Relaxed crystal structures

Bi2Ni9S8 (P4/mmm), relaxed in r2SCAN+rVV10:
{"group": "P4/mmm", "cell": {"a": 7.285, "c": 5.321}, "sites": [["Ni", "1a", 0, 0, 0], ["Ni", "8t", 0.1752, 0.5, 0.2517], ["Bi", "1b", 0, 0, 0.5], ["Bi", "1c", 0.5, 0.5, 0], ["S", "4l", 0.3151, 0, 0], ["S", "4k", 0.272, 0.272, 0.5]]}

Ni8Bi8SI2 (Pmmn), relaxed in r2SCAN+rVV10:
{"group": "Pmmn", "origin": 1, "cell": {"a": 11.48, "b": 19.176, "c": 4.127}, "sites": [["Bi", "4e", 0, 0.1929, 0.2453], ["Bi", "4f", 0.3228, 0, 0.2468], ["Bi", "8g", 0.2231, 0.1391, 0.7451], ["Ni", "4e", 0, 0.0992, 0.7418], ["Ni", "4f", 0.1766, 0, 0.7459], ["Ni", "8g", 0.1207, 0.0717, 0.2466], ["S", "2a", 0, 0, 0], ["I", "4e", 0, 0.3517, 0.7384]]}

Ni4Bi13I6 (Immm), relaxed in r2SCAN+rVV10:
{"group": "Immm", "cell": {"a": 4.089, "b": 9.137, "c": 38.905}, "sites": [["Bi", "4i", 0, 0, 0.2412], ["Bi", "8l", 0, 0.3161, 0.3078], ["Bi", "8l", 0, 0.1837, 0.1168], ["Bi", "4j", 0.5, 0, 0.0689], ["Bi", "2c", 0.5, 0.5, 0], ["Ni", "4i", 0, 0, 0.1736], ["Ni", "4j", 0.5, 0, 0.1364], ["I", "4j", 0.5, 0, 0.3257], ["I", "4i", 0, 0, 0.4214], ["I", "4g", 0, 0.2458, 0]]}

Ni2Bi6I3 (Imm2), relaxed in r2SCAN+rVV10:
{"group": "Imm2", "cell": {"a": 4.122, "b": 9.09, "c": 20.383}, "sites": [["Bi", "2a", 0, 0, 0.171], ["Bi", "2b", 0, 0.5, 0.333], ["Bi", "4d", 0, 0.3143, 0.5748], ["Bi", "4d", 0, 0.1841, 0.9378], ["Ni", "2a", 0, 0, 0.0421], ["Ni", "2b", 0, 0.5, 0.4651], ["I", "2b", 0, 0.5, 0.0347], ["I", "4d", 0, 0.242, 0.757]]}

Bi7Ni2I4 (C2/m), relaxed in r2SCAN+rVV10:
{"group": "C2/m", "cell": {"a": 27.461, "b": 4.132, "c": 7.999, "beta": 87.1}, "sites": [["Bi", "2a", 0, 0, 0], ["Bi", "4i", 0.8273, 0, 0.8116], ["Bi", "4i", 0.3308, 0, 0.497], ["Bi", "4i", 0.2365, 0, 0.7731], ["Ni", "4i", 0.7655, 0, 0.5708], ["I", "4i", 0.9033, 0, 0.2094], ["I", "4i", 0.4594, 0, 0.7551]]}

Ni4Bi13I6 (Immm), relaxed in r2SCAN+rVV10:
{"group": "Immm", "cell": {"a": 4.061, "b": 9.148, "c": 41.357}, "sites": [["Bi", "4i", 0, 0, 0.2431], ["Bi", "8l", 0, 0.3158, 0.3033], ["Bi", "8l", 0, 0.1829, 0.1254], ["Bi", "4j", 0.5, 0, 0.0795], ["Bi", "2d", 0.5, 0, 0.5], ["Ni", "4i", 0, 0, 0.1794], ["Ni", "4j", 0.5, 0, 0.1438], ["I", "4j", 0.5, 0, 0.3236], ["I", "4j", 0.5, 0, 0.4267], ["I", "4h", 0, 0.2568, 0.5]]}

Ni4Bi13I6 (P2/m), relaxed in r2SCAN+rVV10:
{"group": "P2/m", "cell": {"a": 23.096, "b": 4.063, "c": 8.136, "beta": 88.9}, "sites": [["Bi", "1a", 0, 0, 0], ["Bi", "2m", 0.2051, 0, 0.2093], ["Bi", "2n", 0.2016, 0.5, 0.52], ["Bi", "2m", 0.2773, 0, 0.7959], ["Bi", "2n", 0.3156, 0.5, 0.2602], ["Bi", "2m", 0.3945, 0, 0.5387], ["Bi", "2n", 0.3875, 0.5, 0.8528], ["Ni", "2m", 0.2804, 0, 0.4535], ["Ni", "2n", 0.3161, 0.5, 0.603], ["I", "2m", 0.1157, 0, 0.8089], ["I", "2n", 0.0477, 0.5, 0.2496], ["I", "2n", 0.4668, 0.5, 0.2514]]}
